Relaxed structures: Sn3S2Te4

In Sn3S2Te4, every Sn atom was replaced by Mo or Hf. Each began in the structure of Sn3S2Te4, and the atoms and the lattice relaxed within its symmetry.

Sn3S2Te4 (P3m1), relaxed in r2SCAN+rVV10 (VASP):
{"group": "P3m1", "cell": {"a": 3.967, "c": 19.366}, "sites": [["S", "1a", 0, 0, 0.0609], ["S", "1a", 0, 0, 0.7401], ["Sn", "1b", "1/3", "2/3", 0.3087], ["Sn", "1b", "1/3", "2/3", 0.6679], ["Sn", "1b", "1/3", "2/3", 0.9881], ["Te", "1a", 0, 0, 0.4029], ["Te", "1c", "2/3", "1/3", 0.2154], ["Te", "1c", "2/3", "1/3", 0.5757], ["Te", "1c", "2/3", "1/3", 0.8966]]}

Mo3S2Te4 (P3m1), unstable to distortion according to a learned potential, relaxed in r2SCAN+rVV10 (VASP):
{"group": "P3m1", "cell": {"a": 3.411, "c": 20.475}, "sites": [["Mo", "1b", "1/3", "2/3", 0.3046], ["Mo", "1b", "1/3", "2/3", 0.674], ["Mo", "1b", "1/3", "2/3", 0.9914], ["S", "1a", 0, 0, 0.0596], ["S", "1a", 0, 0, 0.7422], ["Te", "1a", 0, 0, 0.3964], ["Te", "1c", "2/3", "1/3", 0.2127], ["Te", "1c", "2/3", "1/3", 0.5789], ["Te", "1c", "2/3", "1/3", 0.8964]]}

Mo3S2Te4 (P3m1), unstable to distortion according to a learned potential, relaxed in rev-vdW-DF2 (VASP):
{"group": "P3m1", "cell": {"a": 3.396, "c": 20.342}, "sites": [["Mo", "1b", "1/3", "2/3", 0.304], ["Mo", "1b", "1/3", "2/3", 0.6743], ["Mo", "1b", "1/3", "2/3", 0.9917], ["S", "1a", 0, 0, 0.0615], ["S", "1a", 0, 0, 0.7441], ["Te", "1a", 0, 0, 0.3977], ["Te", "1c", "2/3", "1/3", 0.2105], ["Te", "1c", "2/3", "1/3", 0.5774], ["Te", "1c", "2/3", "1/3", 0.895]]}

Hf3S2Te4 (P3m1), relaxed in r2SCAN+rVV10 (VASP):
{"group": "P3m1", "cell": {"a": 3.849, "c": 19.569}, "sites": [["Hf", "1b", "1/3", "2/3", 0.3116], ["Hf", "1b", "1/3", "2/3", 0.6687], ["Hf", "1b", "1/3", "2/3", 0.992], ["S", "1a", 0, 0, 0.0563], ["S", "1a", 0, 0, 0.7329], ["Te", "1a", 0, 0, 0.4035], ["Te", "1c", "2/3", "1/3", 0.2195], ["Te", "1c", "2/3", "1/3", 0.5742], ["Te", "1c", "2/3", "1/3", 0.8975]]}

Hf3S2Te4 (P3m1), relaxed in rev-vdW-DF2 (VASP):
{"group": "P3m1", "cell": {"a": 3.809, "c": 19.47}, "sites": [["Hf", "1b", "1/3", "2/3", 0.3121], ["Hf", "1b", "1/3", "2/3", 0.6683], ["Hf", "1b", "1/3", "2/3", 0.9922], ["S", "1a", 0, 0, 0.0584], ["S", "1a", 0, 0, 0.7346], ["Te", "1a", 0, 0, 0.4064], ["Te", "1c", "2/3", "1/3", 0.2176], ["Te", "1c", "2/3", "1/3", 0.5714], ["Te", "1c", "2/3", "1/3", 0.8952]]}

Mo3S2Te4 (P3m1), held on the lattice of Sn3S2Te4, spin-polarized, relaxed in r2SCAN+rVV10 (VASP):
{"group": "P3m1", "cell": {"a": 3.967, "c": 19.366}, "sites": [["Mo", "1b", "1/3", "2/3", 0.0004], ["Mo", "1b", "1/3", "2/3", 0.3097], ["Mo", "1b", "1/3", "2/3", 0.6687], ["S", "1a", 0, 0, 0.0509], ["S", "1a", 0, 0, 0.7193], ["Te", "1a", 0, 0, 0.3932], ["Te", "1c", "2/3", "1/3", 0.2253], ["Te", "1c", "2/3", "1/3", 0.5786], ["Te", "1c", "2/3", "1/3", 0.9101]]}

Mo3S2Te4 (P3m1), held on the lattice of Sn3S2Te4, spin-polarized, relaxed in rev-vdW-DF2 (VASP):
{"group": "P3m1", "cell": {"a": 3.988, "c": 18.528}, "sites": [["Mo", "1b", "1/3", "2/3", 0.3146], ["Mo", "1b", "1/3", "2/3", 0.6676], ["Mo", "1b", "1/3", "2/3", 0.9993], ["S", "1a", 0, 0, 0.0493], ["S", "1a", 0, 0, 0.718], ["Te", "1a", 0, 0, 0.4019], ["Te", "1c", "2/3", "1/3", 0.2264], ["Te", "1c", "2/3", "1/3", 0.5741], ["Te", "1c", "2/3", "1/3", 0.9052]]}
